Relaxed point defects in Tl4Sr3O5 (C2/m)

Each is one defect in a periodic cell, named by the atoms that it adds and removes. Nearby atoms may have rearranged, and its site needn't be the most stable one. Unless it was free, the lattice is the bulk crystal's, which may come from another functional.

Sr in place of one O atom (O29Sr19Tl24, charge +3, atomic moments summing to 0.4 μB), loosely relaxed in r2SCAN+rVV10:
72
Lattice="9.1788 -5.3261 -0.0128 9.1788 5.3261 -0.0128 -1.5362 0 14.8637" pbc="T T T"
O 6.057 -1.734 0.327
O 15.255 0.041 0.292
O 6.084 1.804 0.308
Tl 10.872 -3.447 0.82
Tl 10.868 -0.019 0.796
Tl 10.834 3.581 0.777
Sr 13.956 -1.746 1.493
Sr 4.774 0.042 1.535
Sr 13.935 1.822 1.489
Tl 16.982 0.168 2.099
Tl 7.817 1.723 2.18
Tl 7.81 -1.731 2.304
O 3.4 -1.74 2.716
O 12.614 0.035 2.731
O 3.452 1.825 2.763
O 6.385 3.615 3.398
O 6.398 -3.527 3.453
O 6.435 0.06 3.478
Tl 2.09 0.052 3.839
Tl 11.226 1.811 3.826
Tl 11.214 -1.771 3.85
Sr 5.096 -1.733 4.625
Sr 14.186 0.043 4.574
Sr 5.121 1.822 4.7
Tl 8.188 3.707 4.793
Tl 8.056 -3.374 5.477
Tl 8.071 0.054 5.536
O 12.904 -1.74 5.872
O 3.784 0.059 5.891
O 13.016 1.746 5.909
O 6.581 -1.738 6.561
O 6.648 1.984 6.737
Sr 11.312 -3.6 6.925
Sr 2.44 -1.755 6.924
Sr 11.373 -0.002 6.931
Sr 5.417 0.052 7.82
Sr 8.534 3.21 7.776
Sr 5.332 -3.435 7.891
Sr 14.238 -1.836 7.857
O 0.921 -0.129 8.094
O 10.252 1.765 8.076
O 10.151 -1.815 8.217
O 3.913 -1.753 8.88
O 13.033 0.047 8.878
O 3.769 1.754 8.866
Tl 8.705 -3.659 9.098
Tl 8.732 -0.103 9.176
Sr 2.427 -0.039 10.107
Sr 11.604 1.81 10.118
Sr 11.639 -1.784 10.162
Tl 8.132 3.683 10.766
Tl 5.539 -1.737 10.947
Tl 14.6 0.11 10.897
Tl 5.437 1.713 10.903
O 10.37 0.003 11.339
O 10.37 -3.571 11.357
O 10.381 3.562 11.463
O 13.377 -1.76 12.014
O 4.148 0.018 12.033
O 13.314 1.816 12.04
Tl 8.956 -1.766 12.469
Tl 9.064 1.589 12.698
Tl -0.096 0.26 12.782
Sr 12.056 0.002 13.249
Sr 2.858 -1.747 13.271
Sr 2.893 1.82 13.265
Tl 5.945 -3.485 13.994
Tl 5.956 0 14.026
Tl 5.959 3.575 13.983
O 10.746 -1.749 14.476
O 1.573 0.079 14.489
O 10.74 1.763 14.46

Sr in place of one O atom (O29Sr19Tl24, charge +1, atomic moments summing to 0.5 μB), loosely relaxed in r2SCAN+rVV10:
72
Lattice="9.1788 -5.3261 -0.0128 9.1788 5.3261 -0.0128 -1.5362 0 14.8637" pbc="T T T"
O 6.057 -1.735 0.313
O 15.229 0.063 0.287
O 6.055 1.782 0.284
Tl 10.872 -3.484 0.805
Tl 10.849 -0.018 0.778
Tl 10.861 3.6 0.777
Sr 13.956 -1.756 1.472
Sr 4.807 0.039 1.539
Sr 13.93 1.833 1.486
Tl 16.969 0.166 2.116
Tl 7.861 1.788 2.27
Tl 7.859 -1.737 2.356
O 3.415 -1.722 2.733
O 12.639 0.031 2.67
O 3.49 1.804 2.767
O 6.379 -3.505 3.42
O 6.371 3.614 3.366
O 6.454 0.05 3.497
Tl 11.241 -1.774 3.806
Tl 2.109 0.056 3.837
Tl 11.22 1.822 3.808
Sr 14.186 0.055 4.546
Sr 5.115 -1.733 4.645
Sr 5.16 1.827 4.715
Tl 8.114 3.882 4.888
Tl 8.09 -3.358 5.486
Tl 8.106 0.056 5.513
O 12.924 -1.738 5.858
O 3.791 0.054 5.889
O 13.016 1.747 5.912
O 6.554 -1.743 6.601
O 6.628 1.956 6.782
Sr 11.35 -3.582 6.902
Sr 2.451 -1.763 6.933
Sr 11.395 -0.014 6.914
Sr 5.427 0.048 7.821
Sr 8.527 3.211 7.811
Sr 5.346 -3.45 7.887
Sr 14.281 -1.825 7.852
O 0.965 -0.11 8.041
O 10.275 1.73 8.069
O 10.168 -1.821 8.181
O 3.917 -1.756 8.895
O 13.03 0.042 8.865
O 3.783 1.745 8.862
Tl 8.698 -3.694 9.058
Tl 8.748 -0.129 9.164
Sr 11.653 -1.796 10.125
Sr 2.381 -0.055 10.095
Sr 11.595 1.812 10.104
Tl 7.97 3.642 10.825
Tl 14.59 0.115 10.917
Tl 5.424 1.706 10.931
Tl 5.529 -1.742 10.961
O 10.394 -3.557 11.309
O 10.398 -0.017 11.293
O 10.372 3.541 11.437
O 13.366 -1.763 12.011
O 4.116 -0.004 12.017
O 13.293 1.828 12.046
Tl 8.953 -1.76 12.457
Tl 9.031 1.553 12.705
Tl -0.162 0.32 12.783
Sr 2.816 -1.741 13.272
Sr 12.045 0.004 13.25
Sr 2.871 1.8 13.261
Tl 5.914 -3.477 14.015
Tl 5.992 3.562 14.043
Tl 5.931 0.007 14.057
O 10.74 -1.757 14.455
O 1.598 0.054 14.54
O 10.743 1.774 14.48

Sr in place of one Tl atom (O30Sr19Tl23, charge +1), loosely relaxed in r2SCAN+rVV10:
72
Lattice="9.1788 -5.3261 -0.0128 9.1788 5.3261 -0.0128 -1.5362 0 14.8637" pbc="T T T"
O 6.06 -1.78 0.36
O 6.059 1.775 0.359
O 15.343 -0.004 0.473
Tl 10.882 -3.559 0.731
Tl 10.88 3.561 0.731
Tl 10.835 -0.001 0.75
Sr 13.914 -1.79 1.544
Sr 4.775 -0.002 1.54
Sr 13.916 1.784 1.542
Tl 7.796 -1.748 2.379
Sr 16.977 0 2.375
Tl 7.797 1.743 2.379
O 3.424 -1.773 2.74
O 12.572 -0.003 2.733
O 3.424 1.765 2.741
O 6.444 -3.62 3.445
O 6.447 3.619 3.446
O 6.41 -0.001 3.481
Tl 11.21 -1.781 3.867
Tl 2.079 -0.003 3.853
Tl 11.208 1.776 3.867
Sr 5.076 -1.797 4.664
Sr 14.198 -0.002 4.693
Sr 5.075 1.795 4.663
Tl 8.063 -3.548 5.705
Tl 8.073 -0.003 5.655
Tl 8.058 3.544 5.705
O 3.669 0 5.83
O 12.892 -1.781 5.909
O 12.893 1.781 5.908
O 6.595 -1.783 6.572
O 15.767 -0.001 6.571
O 6.594 1.776 6.571
Sr 11.418 -3.546 7.008
Sr 11.425 0 7.023
Sr 11.419 3.544 7.007
Sr 5.391 -3.557 7.847
Sr 5.385 -0.004 7.808
Sr 5.393 3.551 7.844
O 10.228 -1.775 8.265
O 1.044 -0.002 8.26
O 10.227 1.771 8.265
O 3.93 -1.774 8.907
O 13.11 -0.005 8.913
O 3.932 1.767 8.905
Tl 8.769 -3.553 9.211
Tl 8.765 -0.002 9.204
Tl 8.768 3.549 9.211
Sr 11.771 -1.776 10.164
Sr 2.587 -0.001 10.156
Sr 11.771 1.77 10.164
Tl 5.608 -1.771 10.97
Tl 14.786 -0.001 10.973
Tl 5.607 1.767 10.969
O 10.433 -3.553 11.337
O 10.434 3.549 11.337
O 10.456 -0.003 11.377
O 13.41 -1.769 12.131
O 4.233 -0.002 12.106
O 13.409 1.767 12.131
Tl 9.009 -1.778 12.433
Tl -0.172 -0.002 12.437
Tl 9.01 1.774 12.432
Sr 2.875 -1.77 13.292
Sr 12.062 0 13.321
Sr 2.874 1.766 13.29
Tl 5.946 -3.522 14.059
Tl 5.956 -0.003 14.076
Tl 5.95 3.513 14.056
O 10.742 -1.801 14.506
O 1.579 -0.001 14.501
O 10.74 1.802 14.508

Tl in place of one O atom (O29Sr18Tl25, charge +1, atomic moments summing to 1 μB), loosely relaxed in r2SCAN+rVV10:
72
Lattice="9.1788 -5.3261 -0.0128 9.1788 5.3261 -0.0128 -1.5362 0 14.8637" pbc="T T T"
O 6.047 -1.765 0.34
O 15.256 -0.004 0.348
O 6.045 1.759 0.339
Tl 10.85 -3.55 0.735
Tl 10.884 0.001 0.717
Tl 10.853 3.551 0.735
Sr 13.96 -1.787 1.525
Sr 4.727 -0.002 1.533
Sr 13.959 1.782 1.523
Tl 7.812 -1.712 2.314
Tl 7.807 1.715 2.312
Tl 16.986 0 2.379
O 3.378 -1.779 2.719
O 3.376 1.772 2.719
O 12.703 -0.003 2.756
O 6.367 -3.535 3.52
O 6.361 0 3.48
O 6.369 3.535 3.519
Tl 11.223 -1.746 3.794
Tl 1.972 -0.003 3.845
Tl 11.228 1.742 3.801
Sr 14.244 0 4.641
Sr 4.986 -1.757 4.667
Sr 4.987 1.757 4.665
Tl 8.158 -3.108 5.266
Tl 8.163 3.101 5.266
Tl 8.012 0 5.593
O 12.942 -1.742 5.944
O 3.614 0.001 5.913
O 12.94 1.743 5.943
O 6.517 -1.745 6.556
O 6.517 1.741 6.557
Sr 11.346 -3.515 6.969
Sr 11.42 0 6.991
Sr 11.345 3.517 6.972
Tl 17.159 -0.006 7.252
Sr 5.326 -0.002 7.805
Sr 5.286 -3.413 7.89
Sr 5.288 3.411 7.889
O 0.924 0.004 8.152
O 10.214 -1.742 8.266
O 10.21 1.741 8.266
O 3.83 -1.76 8.876
O 13.141 -0.002 8.867
O 3.834 1.756 8.877
Tl 8.735 -0.004 9.174
Tl 8.68 -3.239 9.476
Tl 8.672 3.229 9.481
Sr 2.478 -0.001 10.124
Sr 11.765 -1.758 10.164
Sr 11.76 1.756 10.164
Tl 5.566 -1.746 11.008
Tl 14.825 -0.001 10.964
Tl 5.568 1.743 11.01
O 10.432 -3.53 11.344
O 10.429 3.529 11.344
O 10.429 -0.003 11.353
O 13.416 -1.784 12.08
O 4.171 -0.002 12.058
O 13.415 1.784 12.078
Tl 9.013 -1.74 12.511
Tl -0.175 -0.002 12.487
Tl 9.003 1.727 12.505
Sr 2.864 -1.775 13.284
Sr 12.086 0 13.281
Sr 2.865 1.773 13.284
Tl 5.961 -3.556 14.083
Tl 5.942 -0.002 14.1
Tl 5.963 3.55 14.083
O 10.77 -1.763 14.474
O 1.56 0 14.47
O 10.77 1.766 14.474

Tl in place of one O atom (O29Sr18Tl25, charge +3), relaxed in r2SCAN+rVV10:
72
Lattice="9.1788 -5.3261 -0.0128 9.1788 5.3261 -0.0128 -1.5362 0 14.8637" pbc="T T T"
O 6.048 -1.761 0.375
O 15.257 -0.001 0.396
O 6.047 1.759 0.374
Tl 10.838 -3.55 0.744
Tl 10.839 3.551 0.745
Tl 10.875 0.002 0.756
Sr 13.945 -1.784 1.546
Sr 4.698 -0.001 1.543
Sr 13.948 1.784 1.546
Tl 7.773 -1.709 2.256
Tl 17.003 0.003 2.322
Tl 7.768 1.715 2.257
O 3.358 -1.789 2.754
O 12.629 0 2.808
O 3.356 1.786 2.754
O 6.368 0.002 3.48
O 6.406 -3.531 3.572
O 6.402 3.533 3.567
Tl 11.204 -1.771 3.831
Tl 11.208 1.77 3.834
Tl 1.978 -0.001 3.867
Sr 14.195 0.001 4.65
Sr 4.986 -1.747 4.671
Sr 4.983 1.748 4.671
Tl 8.103 -3.162 5.25
Tl 8.1 3.165 5.243
Tl 8.018 0.001 5.587
O 3.671 0.002 5.948
O 12.963 -1.739 5.97
O 12.963 1.74 5.968
O 6.592 -1.774 6.525
O 6.594 1.772 6.522
Sr 11.417 -3.506 6.984
Sr 11.43 -0.001 7.033
Sr 11.418 3.504 6.982
Tl 17.276 0.001 7.402
Sr 5.382 -0.001 7.813
Sr 5.305 -3.409 7.912
Sr 5.306 3.405 7.911
O 0.983 -0.004 8.128
O 10.228 -1.763 8.327
O 10.229 1.76 8.325
O 3.882 -1.757 8.884
O 13.197 -0.003 8.865
O 3.884 1.752 8.886
Tl 8.775 -0.002 9.254
Tl 8.796 -3.244 9.546
Tl 8.795 3.239 9.541
Sr 2.547 -0.002 10.131
Sr 11.825 -1.742 10.187
Sr 11.823 1.739 10.186
Tl 5.618 -1.751 11.038
Tl 14.86 -0.001 10.997
Tl 5.62 1.75 11.039
O 10.418 -3.512 11.302
O 10.417 3.507 11.298
O 10.451 -0.002 11.371
O 13.451 -1.779 12.103
O 4.193 -0.001 12.067
O 13.45 1.781 12.103
Tl -0.182 -0.005 12.525
Tl 9.031 -1.717 12.569
Tl 9.029 1.715 12.568
Sr 2.87 -1.78 13.296
Sr 12.107 0 13.312
Sr 2.872 1.78 13.296
Tl 5.971 -3.556 14.094
Tl 5.934 -0.001 14.077
Tl 5.972 3.554 14.094
O 10.768 -1.759 14.494
O 1.556 0 14.461
O 10.768 1.761 14.494

Tl in place of one O atom (O29Sr18Tl25, charge -1), loosely relaxed in r2SCAN+rVV10:
72
Lattice="9.1788 -5.3261 -0.0128 9.1788 5.3261 -0.0128 -1.5362 0 14.8637" pbc="T T T"
O 15.295 -0.005 0.345
O 6.088 -1.775 0.356
O 6.085 1.764 0.357
Tl 10.887 -3.555 0.749
Tl 10.896 0.002 0.669
Tl 10.894 3.559 0.751
Sr 14.002 -1.785 1.54
Sr 14.002 1.779 1.54
Sr 4.786 -0.004 1.557
Tl 7.903 -1.706 2.44
Tl 7.901 1.707 2.43
Tl 17.018 0 2.479
O 3.416 -1.775 2.708
O 12.767 -0.005 2.73
O 3.415 1.767 2.707
O 6.353 -3.546 3.541
O 6.372 0.001 3.524
O 6.356 3.547 3.539
Tl 11.218 -1.726 3.769
Tl 11.231 1.726 3.792
Tl 1.959 -0.003 3.855
Sr 4.995 -1.76 4.682
Sr 14.256 0.001 4.651
Sr 4.996 1.763 4.681
Tl 8.204 -3.112 5.341
Tl 8.219 3.105 5.326
Tl 8.026 0.01 5.59
O 3.591 0.002 5.902
O 12.947 -1.74 5.958
O 12.942 1.749 5.959
O 6.463 -1.728 6.599
O 6.463 1.726 6.6
Sr 11.314 -3.523 6.981
Sr 11.428 0.004 6.991
Sr 11.305 3.534 6.988
Tl 17.153 -0.011 7.333
Sr 5.296 0 7.823
Sr 5.295 -3.421 7.909
Sr 5.299 3.425 7.903
O 0.996 0.015 8.189
O 10.236 -1.723 8.264
O 10.227 1.725 8.266
O 3.827 -1.773 8.9
O 13.126 0.002 8.896
O 3.837 1.776 8.9
Tl 8.741 -0.008 9.184
Tl 8.602 -3.225 9.441
Tl 8.582 3.208 9.446
Sr 2.48 0.004 10.132
Sr 11.755 -1.764 10.176
Sr 11.744 1.768 10.179
Tl 5.575 -1.739 11.011
Tl 14.867 -0.001 10.974
Tl 5.58 1.739 11.018
O 10.492 -3.547 11.402
O 10.45 -0.006 11.372
O 10.485 3.557 11.403
O 13.429 -1.786 12.085
O 4.204 -0.002 12.078
O 13.428 1.787 12.082
Tl 9.023 -1.768 12.49
Tl -0.125 0 12.492
Tl 8.999 1.735 12.465
Sr 2.911 -1.772 13.309
Sr 12.108 0.003 13.29
Sr 2.914 1.771 13.31
Tl 6 -3.558 14.105
Tl 6 3.549 14.104
Tl 6.014 -0.002 14.2
O 10.818 -1.773 14.482
O 1.61 0.002 14.498
O 10.819 1.781 14.489

Tl in place of one O atom (O29Sr18Tl25, charge -3), relaxed in r2SCAN+rVV10:
72
Lattice="9.1788 -5.3261 -0.0128 9.1788 5.3261 -0.0128 -1.5362 0 14.8637" pbc="T T T"
O 15.198 -0.013 0.308
O 6.026 -1.783 0.382
O 6.036 1.771 0.371
Tl 10.82 0.004 0.697
Tl 10.845 -3.56 0.77
Tl 10.848 3.57 0.765
Sr 13.913 -1.78 1.518
Sr 13.909 1.765 1.517
Sr 4.747 -0.004 1.578
Tl 7.861 -1.732 2.417
Tl 7.85 1.709 2.414
Tl 16.967 0.017 2.487
O 3.406 -1.786 2.734
O 12.71 -0.014 2.749
O 3.403 1.775 2.736
O 6.248 -3.553 3.424
O 6.266 3.537 3.419
O 6.338 0.003 3.512
Tl 11.216 -1.745 3.818
Tl 11.227 1.737 3.828
Tl 1.913 -0.005 3.869
Sr 14.295 -0.005 4.647
Sr 5.029 -1.776 4.696
Sr 5.019 1.773 4.696
Tl 8.302 -3.071 5.271
Tl 8.307 3.115 5.264
Tl 8.035 0.019 5.591
O 3.63 0.002 5.939
O 12.949 -1.756 5.969
O 12.955 1.753 5.965
O 6.487 -1.7 6.638
O 6.493 1.699 6.629
Sr 11.355 -3.562 7.043
Sr 11.455 0.001 7.001
Tl 17.125 0.019 7.014
Sr 11.364 3.554 7.035
Sr 5.338 -3.43 7.886
Sr 5.332 -0.003 7.859
Sr 5.341 3.433 7.875
O 10.266 -1.721 8.26
O 10.273 1.73 8.256
O 1.109 -0.018 8.361
O 13.139 -0.002 8.917
O 3.907 -1.785 8.968
O 3.91 1.784 8.966
Tl 8.75 0.007 9.214
Tl 8.627 -3.299 9.285
Tl 8.659 3.328 9.297
Sr 11.766 -1.774 10.169
Sr 2.588 -0.001 10.213
Sr 11.763 1.779 10.172
Tl 14.833 -0.001 10.991
Tl 5.661 -1.777 11.108
Tl 5.629 1.77 11.068
O 10.432 -0.005 11.331
O 10.519 -3.548 11.417
O 10.518 3.557 11.427
O 13.403 -1.766 12.095
O 4.231 0.013 12.146
O 13.402 1.749 12.087
Tl 9.015 -1.805 12.429
Tl 8.996 1.776 12.427
Tl -0.099 0 12.458
Sr 2.924 -1.774 13.321
Sr 12.047 0.002 13.273
Sr 2.911 1.774 13.324
Tl 5.959 3.561 14.149
Tl 5.983 -3.561 14.184
Tl 6.013 -0.014 14.219
O 10.747 -1.78 14.432
O 10.753 1.793 14.436
O 1.595 -0.001 14.495

Tl in place of one O atom (O29Sr18Tl25, charge +2, atomic moments summing to 0.5 μB), loosely relaxed in r2SCAN+rVV10:
72
Lattice="9.1788 -5.3261 -0.0128 9.1788 5.3261 -0.0128 -1.5362 0 14.8637" pbc="T T T"
O 6.058 -1.759 0.362
O 15.264 -0.004 0.385
O 6.051 1.763 0.369
Tl 10.883 0.011 0.749
Tl 10.853 3.556 0.746
Tl 10.85 -3.55 0.75
Sr 13.953 -1.778 1.547
Sr 4.72 -0.002 1.546
Sr 13.967 1.79 1.541
Tl 7.814 -1.717 2.302
Tl 7.778 1.726 2.266
Tl 17.006 0.004 2.363
O 3.378 1.78 2.742
O 3.38 -1.779 2.751
O 12.679 0.029 2.795
O 6.394 -3.538 3.537
O 6.375 0.009 3.484
O 6.405 3.516 3.562
Tl 11.219 -1.745 3.812
Tl 11.241 1.775 3.832
Tl 1.986 0.002 3.865
Sr 5.01 -1.754 4.677
Sr 14.237 0.008 4.654
Sr 4.981 1.751 4.681
Tl 8.162 -3.139 5.26
Tl 8.109 3.114 5.285
Tl 8.024 -0.022 5.561
O 3.652 -0.003 5.935
O 12.959 -1.733 5.96
O 12.969 1.744 5.963
O 6.567 -1.746 6.561
O 6.546 1.785 6.552
Sr 11.397 -3.51 6.978
Sr 11.437 0.001 7.021
Sr 11.396 3.507 6.996
Tl 17.232 -0.022 7.354
Sr 5.371 0.008 7.815
Sr 5.322 -3.413 7.906
Sr 5.288 3.416 7.917
O 0.97 0.011 8.138
O 10.232 -1.76 8.308
O 10.228 1.743 8.298
O 3.877 -1.763 8.888
O 13.173 0.008 8.879
O 3.863 1.752 8.897
Tl 8.766 -0.009 9.218
Tl 8.787 -3.27 9.51
Tl 8.703 3.192 9.57
Sr 2.522 -0.01 10.133
Sr 11.807 -1.744 10.183
Sr 11.792 1.755 10.185
Tl 5.6 -1.753 11.028
Tl 14.854 -0.002 10.993
Tl 5.596 1.739 11.035
O 10.415 -3.515 11.307
O 10.446 -0.004 11.373
O 10.445 3.531 11.354
O 13.434 -1.784 12.104
O 4.187 -0.007 12.073
O 13.442 1.78 12.097
Tl -0.172 -0.01 12.521
Tl 9.026 -1.721 12.555
Tl 9.026 1.724 12.553
Sr 2.878 -1.779 13.301
Sr 12.103 0.004 13.308
Sr 2.871 1.777 13.296
Tl 5.974 -3.557 14.096
Tl 5.944 -0.009 14.094
Tl 5.972 3.556 14.09
O 10.771 -1.758 14.491
O 1.566 0.004 14.471
O 10.775 1.765 14.496

Tl in place of one O atom (O29Sr18Tl25, charge -2, atomic moments summing to 0.5 μB), loosely relaxed in r2SCAN+rVV10:
72
Lattice="9.1788 -5.3261 -0.0128 9.1788 5.3261 -0.0128 -1.5362 0 14.8637" pbc="T T T"
O 15.272 -0.003 0.344
O 6.082 -1.778 0.369
O 6.075 1.769 0.359
Tl 10.882 -3.548 0.735
Tl 10.896 0.001 0.688
Tl 10.891 3.549 0.729
Sr 13.988 -1.786 1.539
Sr 13.986 1.78 1.539
Sr 4.788 -0.003 1.56
Tl 7.896 -1.698 2.422
Tl 7.892 1.71 2.411
Tl 16.998 0.009 2.471
O 3.424 -1.771 2.713
O 12.776 -0.005 2.749
O 3.423 1.762 2.713
O 6.333 -3.547 3.525
O 6.36 0.005 3.533
O 6.341 3.551 3.524
Tl 11.203 -1.721 3.75
Tl 1.967 -0.006 3.842
Tl 11.227 1.724 3.782
Sr 5.003 -1.767 4.692
Sr 14.273 0 4.673
Sr 5 1.771 4.691
Tl 8.209 -3.1 5.339
Tl 8.218 3.121 5.331
Tl 8.031 0.02 5.593
O 3.603 0.001 5.907
O 12.932 -1.745 5.952
O 12.936 1.745 5.952
O 6.47 -1.728 6.613
O 6.472 1.721 6.613
Sr 11.324 -3.527 6.99
Sr 11.419 -0.001 6.994
Sr 11.327 3.523 6.99
Tl 17.148 0.002 7.283
Sr 5.301 -0.003 7.828
Sr 5.293 -3.425 7.896
Sr 5.292 3.424 7.885
O 10.242 -1.725 8.249
O 1.026 -0.011 8.19
O 10.238 1.725 8.252
O 3.842 -1.771 8.907
O 13.126 -0.002 8.896
O 3.846 1.767 8.906
Tl 8.719 -0.012 9.227
Tl 8.572 -3.188 9.437
Tl 8.578 3.18 9.443
Sr 2.483 0 10.144
Sr 11.754 -1.771 10.167
Sr 11.749 1.772 10.171
Tl 14.861 -0.002 10.973
Tl 5.587 1.746 11.036
Tl 5.603 -1.741 11.051
O 10.503 -3.543 11.41
O 10.455 -0.007 11.364
O 10.502 3.548 11.417
O 13.415 -1.775 12.092
O 4.185 0.009 12.076
O 13.419 1.774 12.087
Tl 9.019 -1.777 12.469
Tl -0.119 0.001 12.476
Tl 8.99 1.754 12.454
Sr 2.925 -1.769 13.309
Sr 12.096 0.002 13.287
Sr 2.918 1.769 13.309
Tl 5.994 -3.558 14.118
Tl 5.991 3.551 14.119
Tl 6.05 -0.005 14.221
O 10.818 -1.778 14.472
O 1.619 -0.003 14.499
O 10.826 1.783 14.479

Tl in place of one Sr atom (O30Sr17Tl25, charge +1), relaxed in r2SCAN+rVV10:
72
Lattice="9.1788 -5.3261 -0.0128 9.1788 5.3261 -0.0128 -1.5362 0 14.8637" pbc="T T T"
O 6.052 -1.786 0.401
O 15.235 -0.004 0.372
O 6.051 1.78 0.399
Tl 10.856 -3.551 0.738
Tl 10.844 -0.002 0.66
Tl 10.857 3.55 0.738
Sr 13.946 -1.759 1.586
Sr 4.727 -0.003 1.553
Sr 13.944 1.754 1.582
Tl 7.789 -1.757 2.369
Tl 16.971 -0.001 2.417
Tl 7.788 1.756 2.369
O 3.402 -1.791 2.745
O 3.402 1.783 2.746
O 12.712 -0.003 2.96
O 6.382 -0.002 3.475
O 6.329 -3.674 3.601
O 6.333 3.668 3.601
Tl 11.211 -1.781 3.856
Tl 2.026 -0.003 3.866
Tl 11.208 1.776 3.856
Sr 5.049 -1.79 4.673
Tl 14.189 -0.002 4.719
Sr 5.05 1.787 4.673
Tl 8.04 -3.539 5.567
Tl 8.059 -0.002 5.639
Tl 8.043 3.536 5.569
O 12.917 -1.717 5.847
O 12.916 1.718 5.848
O 3.717 -0.001 5.914
O 15.652 -0.002 6.387
O 6.596 -1.783 6.556
O 6.597 1.779 6.556
Sr 11.43 -3.563 7.002
Sr 11.432 -0.001 6.991
Sr 11.43 3.56 7.003
Sr 5.398 -3.55 7.81
Sr 5.409 -0.002 7.818
Sr 5.4 3.543 7.811
O 10.25 -1.781 8.24
O 10.249 1.776 8.24
O 1.077 -0.002 8.255
O 3.942 -1.786 8.885
O 13.129 -0.004 8.875
O 3.941 1.78 8.885
Tl 8.796 -3.545 9.182
Tl 8.787 -0.003 9.188
Tl 8.797 3.539 9.183
Sr 11.792 -1.776 10.14
Sr 11.791 1.77 10.139
Sr 2.612 -0.003 10.162
Tl 5.625 -1.783 10.992
Tl 14.803 -0.002 10.973
Tl 5.625 1.78 10.993
O 10.447 -3.547 11.322
O 10.451 -0.003 11.325
O 10.448 3.541 11.323
O 13.423 -1.78 12.099
O 4.249 -0.002 12.143
O 13.423 1.778 12.099
Tl 9.025 -1.777 12.406
Tl -0.157 -0.004 12.436
Tl 9.024 1.771 12.406
Sr 2.876 -1.788 13.31
Sr 12.077 0 13.284
Sr 2.876 1.785 13.309
Tl 5.955 -3.561 14.11
Tl 5.934 -0.002 14.106
Tl 5.956 3.556 14.11
O 10.767 -1.745 14.511
O 1.573 -0.001 14.48
O 10.764 1.743 14.51

Tl in place of one Sr atom (O30Sr17Tl25, charge -1), loosely relaxed in r2SCAN+rVV10:
72
Lattice="9.1788 -5.3261 -0.0128 9.1788 5.3261 -0.0128 -1.5362 0 14.8637" pbc="T T T"
O 15.239 -0.002 0.341
O 6.058 -1.774 0.352
O 6.057 1.77 0.353
Tl 10.876 -3.553 0.74
Tl 10.877 0.001 0.746
Tl 10.876 3.553 0.739
Sr 13.951 -1.777 1.541
Sr 13.951 1.774 1.54
Sr 4.761 -0.002 1.551
Tl 7.792 -1.775 2.407
Tl 16.974 0.001 2.359
Tl 7.793 1.776 2.408
O 3.421 -1.796 2.717
O 12.599 0 2.724
O 3.424 1.793 2.718
O 6.38 -3.557 3.48
O 6.379 0 3.484
O 6.38 3.557 3.479
Tl 2.01 -0.001 3.845
Tl 11.23 -1.784 3.864
Tl 11.229 1.782 3.864
Sr 5.05 -1.758 4.696
Sr 14.243 -0.001 4.683
Sr 5.052 1.759 4.696
Tl 8.1 -3.592 5.597
Tl 8.098 3.588 5.6
Tl 8.078 -0.002 5.676
O 3.605 0.001 5.807
O 12.896 -1.777 5.916
O 12.898 1.779 5.916
O 6.697 -1.89 6.455
O 6.694 1.886 6.458
O 15.781 -0.001 6.574
Sr 11.47 -3.558 7.039
Sr 11.439 0.001 7.028
Sr 11.47 3.559 7.036
Sr 5.42 -3.509 7.824
Sr 5.42 3.507 7.824
Tl 5.514 -0.001 7.922
O 10.212 -1.774 8.243
O 10.212 1.776 8.244
O 1.059 -0.002 8.279
O 13.12 -0.003 8.911
O 3.835 -1.898 8.989
O 3.838 1.892 8.99
Tl 8.774 -3.549 9.178
Tl 8.744 0.001 9.216
Tl 8.77 3.549 9.181
Sr 2.63 -0.001 10.149
Sr 11.728 -1.742 10.175
Sr 11.729 1.738 10.177
Tl 5.593 -1.774 10.931
Tl 14.758 0 10.949
Tl 5.594 1.775 10.933
O 10.429 -3.558 11.343
O 10.429 3.554 11.342
O 10.418 -0.002 11.425
O 13.394 -1.758 12.109
O 4.241 0.001 12.103
O 13.393 1.757 12.109
Tl -0.158 -0.002 12.436
Tl 9.005 -1.784 12.458
Tl 9.003 1.779 12.456
Sr 2.886 -1.776 13.285
Sr 12.057 -0.001 13.307
Sr 2.884 1.776 13.286
Tl 5.948 -3.551 14.075
Tl 5.951 -0.001 14.086
Tl 5.948 3.547 14.077
O 10.766 -1.784 14.484
O 1.594 0 14.481
O 10.767 1.785 14.481
